Relaxed structures from a DFT study of SiH(NMe2)3 adsorbed on β-Si3N4(0001) with 6.0 F and 6.0 NH per nm²

They can include metastable forms and reference structures, such as a clean host or a free molecule. Learned potentials proposed many of the starting structures, and made any amorphous part.

A slab (C6F9H46N63Si46), relaxed in r2SCAN+rVV10 with the first 60 atoms held:
170
Lattice="13.1581 0 0 -6.5791 11.3953 0 0 0 29" pbc="T T F"
H 10.907 0.976 5
H 6.859 1.361 5
H 1.971 1.461 5
H 4.328 4.775 5
H 0.28 5.159 5
H 8.55 5.26 5
H -2.251 8.573 5
H 6.859 8.957 5
H 1.971 9.058 5
H 4.546 1.866 5.36
H -0.657 2.727 5.36
H 9.268 3.005 5.359
H -2.033 5.664 5.36
H 5.922 6.525 5.36
H 2.689 6.803 5.359
H 4.546 9.463 5.36
H -0.657 10.323 5.36
H -3.89 10.602 5.359
N 8.772 0 6.197
Si 10.487 0.212 6.197
Si 7.731 1.379 6.197
Si 1.52 2.207 6.197
N -0.203 2.392 6.197
N 4.609 2.426 6.197
N 8.752 2.779 6.197
N 2.193 3.798 6.197
Si 3.908 4.011 6.197
Si 1.152 5.177 6.197
Si 8.099 6.006 6.197
N -1.97 6.225 6.197
N 6.376 6.191 6.197
N 2.173 6.577 6.197
N -4.386 7.597 6.197
Si -2.672 7.809 6.197
Si 7.731 8.975 6.197
Si 1.52 9.804 6.197
N -0.203 9.989 6.197
N 4.609 10.023 6.197
N -4.406 10.375 6.197
N 4.386 0 7.649
N 10.985 1.02 7.649
N 1.97 1.372 7.649
N 6.782 1.406 7.649
Si 5.059 1.591 7.649
Si -1.152 2.42 7.649
Si 9.251 3.586 7.649
N -2.193 3.799 7.649
N 4.406 4.818 7.649
N 0.203 5.205 7.649
N 8.549 5.171 7.649
Si -1.52 5.389 7.649
Si 5.427 6.218 7.649
Si 2.672 7.384 7.649
N 4.386 7.597 7.649
N -2.173 8.617 7.649
N 1.97 8.969 7.649
N 6.782 9.003 7.649
Si 5.059 9.188 7.649
Si -1.152 10.017 7.649
Si -3.908 11.183 7.649
N 8.771 0 9.105
Si 10.487 0.202 9.092
Si 7.737 1.385 9.093
Si 1.51 2.21 9.093
N -0.218 2.386 9.104
N 4.622 2.416 9.104
N 8.755 2.794 9.103
N 2.193 3.798 9.104
Si 3.91 3.999 9.092
Si 1.16 5.183 9.092
Si 8.089 6.011 9.092
N -1.958 6.215 9.104
N 6.36 6.186 9.104
N 2.177 6.592 9.104
N -4.386 7.598 9.105
Si -2.669 7.8 9.093
Si 7.739 8.984 9.092
Si 1.508 9.808 9.092
N -0.219 9.983 9.104
N 4.621 10.012 9.104
N -4.404 10.392 9.104
N 10.949 1.028 10.536
N 1.991 1.397 10.539
N 6.793 1.375 10.539
N 4.373 4.823 10.537
N 0.214 5.17 10.536
N 8.574 5.198 10.536
N -2.206 8.623 10.539
N 1.99 8.995 10.537
N 6.795 8.973 10.537
Si 5.075 1.589 10.572
Si -1.165 2.406 10.568
Si 9.245 3.604 10.568
Si -1.502 5.386 10.568
Si 5.416 6.203 10.571
Si 2.664 7.402 10.571
Si 5.078 9.186 10.571
Si -1.162 10.004 10.572
Si -3.914 11.198 10.572
N 4.386 0 10.666
N -2.193 3.799 10.667
N 4.386 7.597 10.675
N -0.147 2.358 11.943
N 4.608 2.494 11.949
N 8.694 2.747 11.943
N 6.439 6.15 11.945
N -1.969 6.291 11.943
N 2.106 6.543 11.945
N -0.145 9.957 11.949
N 4.613 10.098 11.945
N -4.464 10.341 11.949
Si 10.463 0.23 11.981
Si 7.73 1.356 11.982
Si 1.539 2.218 11.982
Si 3.885 4.024 11.981
Si 1.148 5.148 11.981
Si 8.126 6.017 11.981
Si -2.691 7.821 11.982
Si 7.731 8.95 11.981
Si 1.542 9.817 11.981
N 8.771 0.002 12.136
N 2.192 3.797 12.136
N -4.385 7.597 12.136
H 4.588 1.939 12.8
H -0.614 2.592 12.81
H 9.131 3.034 12.809
H -1.94 5.769 12.81
H 5.974 6.402 12.809
H 2.557 6.819 12.809
H 4.625 9.569 12.808
H -0.616 10.248 12.8
H -3.974 10.601 12.8
F 4.334 4.89 13.244
F 6.756 8.905 13.244
F 2.067 8.995 13.245
F 10.924 1.07 13.257
F 6.79 1.349 13.269
F 2.015 1.408 13.269
F 0.19 5.128 13.257
F 8.622 5.198 13.257
F -2.227 8.639 13.268
H 4.385 0.004 14.043
H 5.506 3.107 14.817
H -0.07 8.873 14.817
H -5.446 10.811 14.81
H 3.804 2.591 14.898
H -4.146 9.598 14.901
H 0.33 10.606 14.898
C 4.724 2.712 15.48
C -0.024 9.748 15.479
C -4.714 10.336 15.477
Si 4.381 0.003 15.557
N 5.109 1.455 16.083
N -1.307 10.04 16.081
N -3.822 11.303 16.078
H 4.519 3.475 16.242
H 0.739 9.545 16.243
H -5.274 9.781 16.24
H 1.353 1.478 16.257
H 7.17 1.885 16.28
H -1.961 8.039 16.276
C 2.075 0.911 16.864
C 6.313 1.543 16.879
C -1.832 8.953 16.875
H 6.553 0.567 17.301
H 2.796 1.609 17.286
H -2.798 9.231 17.296
H 1.52 0.449 17.691
H 6.185 2.252 17.707
H -1.154 8.709 17.704

A slab (C6F9H46N63Si46), relaxed in r2SCAN+rVV10 with the first 60 atoms held:
170
Lattice="13.1581 0 0 -6.5791 11.3953 0 0 0 29" pbc="T T F"
H 10.907 0.976 5
H 6.859 1.361 5
H 1.971 1.461 5
H 4.328 4.775 5
H 0.28 5.159 5
H 8.55 5.26 5
H -2.251 8.573 5
H 6.859 8.957 5
H 1.971 9.058 5
H 4.546 1.866 5.36
H -0.657 2.727 5.36
H 9.268 3.005 5.359
H -2.033 5.664 5.36
H 5.922 6.525 5.36
H 2.689 6.803 5.359
H 4.546 9.463 5.36
H -0.657 10.323 5.36
H -3.89 10.602 5.359
N 8.772 0 6.197
Si 10.487 0.212 6.197
Si 7.731 1.379 6.197
Si 1.52 2.207 6.197
N -0.203 2.392 6.197
N 4.609 2.426 6.197
N 8.752 2.779 6.197
N 2.193 3.798 6.197
Si 3.908 4.011 6.197
Si 1.152 5.177 6.197
Si 8.099 6.006 6.197
N -1.97 6.225 6.197
N 6.376 6.191 6.197
N 2.173 6.577 6.197
N -4.386 7.597 6.197
Si -2.672 7.809 6.197
Si 7.731 8.975 6.197
Si 1.52 9.804 6.197
N -0.203 9.989 6.197
N 4.609 10.023 6.197
N -4.406 10.375 6.197
N 4.386 0 7.649
N 10.985 1.02 7.649
N 1.97 1.372 7.649
N 6.782 1.406 7.649
Si 5.059 1.591 7.649
Si -1.152 2.42 7.649
Si 9.251 3.586 7.649
N -2.193 3.799 7.649
N 4.406 4.818 7.649
N 0.203 5.205 7.649
N 8.549 5.171 7.649
Si -1.52 5.389 7.649
Si 5.427 6.218 7.649
Si 2.672 7.384 7.649
N 4.386 7.597 7.649
N -2.173 8.617 7.649
N 1.97 8.969 7.649
N 6.782 9.003 7.649
Si 5.059 9.188 7.649
Si -1.152 10.017 7.649
Si -3.908 11.183 7.649
N 8.773 -0.001 9.106
Si 10.49 0.2 9.093
Si 7.74 1.385 9.092
Si 1.51 2.212 9.092
N -0.219 2.388 9.105
N 4.622 2.416 9.103
N 8.756 2.794 9.105
N 2.193 3.8 9.106
Si 3.91 4.001 9.094
Si 1.16 5.186 9.093
Si 8.086 6.009 9.093
N -1.959 6.213 9.105
N 6.359 6.185 9.103
N 2.177 6.593 9.103
N 8.77 7.597 9.106
Si -2.671 7.798 9.092
Si 7.737 8.983 9.094
Si 1.51 9.806 9.094
N -0.218 9.983 9.103
N 4.622 10.012 9.103
N -4.404 10.391 9.103
N 10.955 1.021 10.539
N 1.995 1.4 10.536
N 6.794 1.371 10.536
N 4.377 4.823 10.54
N 0.217 5.179 10.539
N 8.564 5.196 10.539
N -2.21 8.625 10.536
N 1.988 8.991 10.539
N 6.793 8.976 10.539
Si 5.078 1.586 10.567
Si -1.163 2.405 10.572
Si 9.242 3.603 10.572
Si -1.501 5.388 10.572
Si 5.417 6.206 10.571
Si 2.666 7.399 10.571
Si 5.075 9.185 10.571
Si -1.165 10.003 10.567
Si -3.913 11.201 10.567
N 4.386 0 10.664
N -2.193 3.799 10.674
N 4.386 7.597 10.665
N -0.138 2.356 11.945
N 4.61 2.49 11.943
N 8.688 2.74 11.945
N 6.433 6.17 11.949
N -1.971 6.299 11.945
N 2.126 6.537 11.949
N -0.149 9.956 11.943
N 4.598 10.083 11.949
N -4.462 10.344 11.943
Si 10.464 0.223 11.982
Si 7.727 1.348 11.981
Si 1.548 2.22 11.981
Si 3.893 4.022 11.984
Si 1.154 5.152 11.982
Si 8.119 6.021 11.982
Si -2.697 7.828 11.981
Si 7.728 8.957 11.984
Si 1.536 9.811 11.984
N 2.198 3.799 12.139
N -4.389 7.601 12.139
N 2.191 11.391 12.138
H 4.643 1.968 12.81
H -0.604 2.601 12.809
H 9.133 3.021 12.809
H -1.952 5.773 12.809
H 5.973 6.512 12.788
H 2.652 6.765 12.788
H 4.534 9.515 12.789
H -0.617 10.188 12.81
H -4.027 10.634 12.81
F 10.925 1.086 13.243
F 0.175 5.119 13.243
F 8.636 5.189 13.243
F 6.77 1.329 13.258
F 2.043 1.4 13.257
F 4.365 4.837 13.268
F -2.234 8.667 13.258
F 2.006 8.995 13.268
F 6.786 8.959 13.268
H 4.39 7.593 14.077
H 2.261 5.037 14.883
H 6.366 5.836 14.91
H 1.862 6.772 14.915
H 7.671 7.047 14.902
H 4.931 10.191 14.922
H 3.231 10.715 14.89
C 2.215 5.931 15.52
C 6.912 6.556 15.527
C 4.027 10.304 15.526
Si 4.384 7.594 15.591
N 3.499 6.231 16.114
N 6.005 7.514 16.119
N 3.642 9.04 16.115
H 4.158 4.236 16.332
H 1.451 5.747 16.288
H 7.444 5.979 16.296
H 1.585 9.469 16.334
H 4.249 11.054 16.298
H 7.406 9.071 16.386
C 4.026 5.155 16.922
C 2.446 9.121 16.923
C 6.662 8.493 16.954
H 4.992 5.439 17.339
H 2.209 8.142 17.337
H 5.929 9.185 17.367
H 3.35 4.92 17.754
H 7.186 8.011 17.789
H 2.582 9.822 17.757

A slab (C6F9H46N63Si46), relaxed in r2SCAN+rVV10 with the first 60 atoms held:
170
Lattice="13.1581 0 0 -6.5791 11.3953 0 0 0 29" pbc="T T F"
H 10.907 0.976 5
H 6.859 1.361 5
H 1.971 1.461 5
H 4.328 4.775 5
H 0.28 5.159 5
H 8.55 5.26 5
H -2.251 8.573 5
H 6.859 8.957 5
H 1.971 9.058 5
H 4.546 1.866 5.36
H -0.657 2.727 5.36
H 9.268 3.005 5.359
H -2.033 5.664 5.36
H 5.922 6.525 5.36
H 2.689 6.803 5.359
H 4.546 9.463 5.36
H -0.657 10.323 5.36
H -3.89 10.602 5.359
N 8.772 0 6.197
Si 10.487 0.212 6.197
Si 7.731 1.379 6.197
Si 1.52 2.207 6.197
N -0.203 2.392 6.197
N 4.609 2.426 6.197
N 8.752 2.779 6.197
N 2.193 3.798 6.197
Si 3.908 4.011 6.197
Si 1.152 5.177 6.197
Si 8.099 6.006 6.197
N -1.97 6.225 6.197
N 6.376 6.191 6.197
N 2.173 6.577 6.197
N -4.386 7.597 6.197
Si -2.672 7.809 6.197
Si 7.731 8.975 6.197
Si 1.52 9.804 6.197
N -0.203 9.989 6.197
N 4.609 10.023 6.197
N -4.406 10.375 6.197
N 4.386 0 7.649
N 10.985 1.02 7.649
N 1.97 1.372 7.649
N 6.782 1.406 7.649
Si 5.059 1.591 7.649
Si -1.152 2.42 7.649
Si 9.251 3.586 7.649
N -2.193 3.799 7.649
N 4.406 4.818 7.649
N 0.203 5.205 7.649
N 8.549 5.171 7.649
Si -1.52 5.389 7.649
Si 5.427 6.218 7.649
Si 2.672 7.384 7.649
N 4.386 7.597 7.649
N -2.173 8.617 7.649
N 1.97 8.969 7.649
N 6.782 9.003 7.649
Si 5.059 9.188 7.649
Si -1.152 10.017 7.649
Si -3.908 11.183 7.649
N 8.772 0.001 9.106
Si 10.489 0.203 9.093
Si 7.739 1.387 9.093
Si 1.508 2.211 9.091
N -0.22 2.386 9.107
N 4.621 2.416 9.104
N 8.756 2.795 9.102
N 2.192 3.798 9.103
Si 3.908 4 9.092
Si 1.159 5.184 9.092
Si 8.089 6.008 9.093
N -1.958 6.213 9.104
N 6.36 6.185 9.104
N 2.175 6.592 9.104
N -4.386 7.596 9.105
Si -2.669 7.798 9.092
Si 7.739 8.982 9.092
Si 1.51 9.809 9.092
N -0.219 9.984 9.105
N 4.621 10.013 9.104
N -4.402 10.39 9.104
N 10.953 1.025 10.539
N 1.992 1.397 10.533
N 6.795 1.379 10.539
N 4.368 4.828 10.535
N 0.214 5.171 10.536
N 8.57 5.193 10.538
N -2.208 8.622 10.537
N 1.993 8.996 10.537
N 6.793 8.968 10.536
Si 5.078 1.59 10.572
Si -1.16 2.405 10.579
Si 9.247 3.6 10.569
Si -1.503 5.386 10.57
Si 5.413 6.206 10.567
Si 2.664 7.402 10.569
Si 5.077 9.185 10.569
Si -1.164 10.001 10.571
Si -3.914 11.199 10.57
N 4.387 0.001 10.675
N -2.191 3.796 10.67
N 4.384 7.598 10.668
N 4.612 2.503 11.944
N 8.705 2.737 11.945
N 6.431 6.157 11.941
N -1.969 6.293 11.946
N 2.111 6.543 11.943
N -0.143 9.948 11.946
N 4.611 10.092 11.945
N -4.47 10.337 11.944
Si 10.464 0.225 11.981
Si 7.732 1.353 11.983
Si 1.546 2.219 11.976
N -0.141 2.352 11.958
Si 3.883 4.031 11.98
Si 1.147 5.153 11.981
Si 8.117 6.013 11.981
Si -2.694 7.821 11.982
Si 7.727 8.944 11.981
Si 1.544 9.814 11.982
N 2.191 3.8 12.135
N 8.771 7.592 12.135
N 2.192 11.393 12.137
H 4.63 1.977 12.809
H -0.593 2.624 12.827
H 9.239 2.958 12.78
H -1.95 5.754 12.805
H 5.964 6.387 12.809
H 2.549 6.83 12.81
H 4.637 9.568 12.811
H -0.608 10.197 12.81
H -4.017 10.612 12.806
F 6.759 1.325 13.248
F 2.083 1.388 13.23
F 10.92 1.062 13.257
F 4.342 4.871 13.257
F 0.193 5.146 13.256
F 8.586 5.196 13.264
F -2.24 8.674 13.252
F 6.77 8.927 13.257
F 2.041 8.994 13.258
H 10.819 3.835 14.142
H -2.752 6.087 14.748
H 8.652 3.056 14.764
H 0.351 0.857 14.903
H 1.631 2.978 15.029
H -1.356 7.029 15.316
H 8.514 1.395 15.38
Si -1.844 3.55 15.526
H 11.897 0.801 15.628
C -2.138 6.32 15.62
C -0.272 1.245 15.717
C 8.763 2.431 15.651
N -0.363 2.695 15.664
H 0.837 4.414 15.686
C 0.933 3.336 15.793
N 10.102 2.533 16.186
N -1.58 5.111 16.183
H -2.791 6.833 16.339
H 8.011 2.772 16.376
H 0.178 0.914 16.663
H 1.385 3.121 16.773
H 10.009 0.813 17.405
H -0.13 6.03 17.413
C 10.244 1.884 17.471
C -0.966 5.321 17.477
H 11.267 1.978 17.838
H -0.576 4.383 17.874
H 9.571 2.322 18.222
H -1.686 5.724 18.203

A slab (C6F9H46N63Si46), relaxed in r2SCAN+rVV10 with the first 60 atoms held:
170
Lattice="13.1581 0 0 -6.5791 11.3953 0 0 0 29" pbc="T T F"
H 10.907 0.976 5
H 6.859 1.361 5
H 1.971 1.461 5
H 4.328 4.775 5
H 0.28 5.159 5
H 8.55 5.26 5
H -2.251 8.573 5
H 6.859 8.957 5
H 1.971 9.058 5
H 4.546 1.866 5.36
H -0.657 2.727 5.36
H 9.268 3.005 5.359
H -2.033 5.664 5.36
H 5.922 6.525 5.36
H 2.689 6.803 5.359
H 4.546 9.463 5.36
H -0.657 10.323 5.36
H -3.89 10.602 5.359
N 8.772 0 6.197
Si 10.487 0.212 6.197
Si 7.731 1.379 6.197
Si 1.52 2.207 6.197
N -0.203 2.392 6.197
N 4.609 2.426 6.197
N 8.752 2.779 6.197
N 2.193 3.798 6.197
Si 3.908 4.011 6.197
Si 1.152 5.177 6.197
Si 8.099 6.006 6.197
N -1.97 6.225 6.197
N 6.376 6.191 6.197
N 2.173 6.577 6.197
N -4.386 7.597 6.197
Si -2.672 7.809 6.197
Si 7.731 8.975 6.197
Si 1.52 9.804 6.197
N -0.203 9.989 6.197
N 4.609 10.023 6.197
N -4.406 10.375 6.197
N 4.386 0 7.649
N 10.985 1.02 7.649
N 1.97 1.372 7.649
N 6.782 1.406 7.649
Si 5.059 1.591 7.649
Si -1.152 2.42 7.649
Si 9.251 3.586 7.649
N -2.193 3.799 7.649
N 4.406 4.818 7.649
N 0.203 5.205 7.649
N 8.549 5.171 7.649
Si -1.52 5.389 7.649
Si 5.427 6.218 7.649
Si 2.672 7.384 7.649
N 4.386 7.597 7.649
N -2.173 8.617 7.649
N 1.97 8.969 7.649
N 6.782 9.003 7.649
Si 5.059 9.188 7.649
Si -1.152 10.017 7.649
Si -3.908 11.183 7.649
N 8.771 0 9.105
Si 10.488 0.202 9.092
Si 7.738 1.386 9.093
Si 1.51 2.21 9.093
N -0.218 2.386 9.104
N 4.622 2.415 9.104
N 8.755 2.794 9.103
N 2.193 3.798 9.105
Si 3.91 3.999 9.092
Si 1.161 5.183 9.092
Si 8.089 6.011 9.092
N -1.958 6.215 9.104
N 6.36 6.186 9.105
N 2.177 6.592 9.104
N -4.386 7.598 9.105
Si -2.669 7.8 9.093
Si 7.739 8.984 9.092
Si 1.508 9.808 9.092
N -0.219 9.983 9.104
N 4.621 10.012 9.105
N -4.403 10.392 9.104
N 10.949 1.028 10.536
N 1.991 1.397 10.539
N 6.793 1.376 10.539
N 4.373 4.822 10.537
N 0.215 5.17 10.536
N 8.573 5.198 10.536
N -2.205 8.623 10.539
N 1.99 8.995 10.537
N 6.795 8.973 10.537
Si 5.075 1.589 10.572
Si -1.164 2.406 10.568
Si 9.245 3.604 10.568
Si -1.502 5.386 10.568
Si 5.416 6.203 10.571
Si 2.664 7.401 10.571
Si 5.078 9.186 10.571
Si -1.162 10.004 10.572
Si -3.913 11.198 10.572
N 4.386 0 10.666
N -2.193 3.798 10.667
N 4.386 7.597 10.675
N -0.146 2.358 11.943
N 4.607 2.493 11.949
N 8.694 2.746 11.943
N 6.439 6.15 11.945
N -1.969 6.291 11.943
N 2.107 6.542 11.945
N -0.144 9.957 11.949
N 4.613 10.098 11.945
N -4.463 10.341 11.949
Si 10.464 0.23 11.981
Si 7.73 1.356 11.982
Si 1.54 2.218 11.983
Si 3.885 4.023 11.981
Si 1.148 5.148 11.981
Si 8.126 6.017 11.981
Si -2.691 7.821 11.982
Si 7.731 8.95 11.981
Si 1.542 9.817 11.981
N 8.771 0.001 12.136
N 2.192 3.797 12.136
N -4.385 7.597 12.136
H 4.587 1.938 12.8
H -0.614 2.595 12.809
H 9.133 3.033 12.809
H -1.94 5.768 12.809
H 5.975 6.404 12.809
H 2.559 6.817 12.808
H 4.624 9.569 12.808
H -0.615 10.253 12.8
H -3.972 10.6 12.8
F 4.335 4.888 13.246
F 6.757 8.907 13.246
F 2.068 8.995 13.244
F 10.925 1.07 13.257
F 6.79 1.348 13.268
F 2.017 1.408 13.269
F 0.19 5.128 13.257
F 8.622 5.198 13.257
F -2.228 8.639 13.268
H -2.191 11.392 14.041
H 5.527 3.094 14.813
H -0.075 8.861 14.804
H -5.443 10.834 14.82
H 3.824 2.589 14.909
H -4.153 9.61 14.902
H 0.342 10.589 14.902
C 4.749 2.703 15.482
C -0.021 9.729 15.475
C -4.712 10.351 15.483
Si -2.187 11.391 15.555
N 5.132 1.442 16.08
N -1.302 10.028 16.079
N -3.809 11.308 16.084
H 4.557 3.466 16.249
H -1.982 8.033 16.245
H 0.739 9.511 16.238
H -5.274 9.798 16.248
H 1.383 1.496 16.278
H 7.2 1.85 16.252
C 2.101 0.917 16.878
C 6.345 1.52 16.862
C -1.838 8.935 16.858
H 6.58 0.545 17.287
H 2.831 1.606 17.303
H -2.798 9.219 17.288
H 1.544 0.456 17.705
H 6.234 2.235 17.687
H -1.16 8.672 17.68
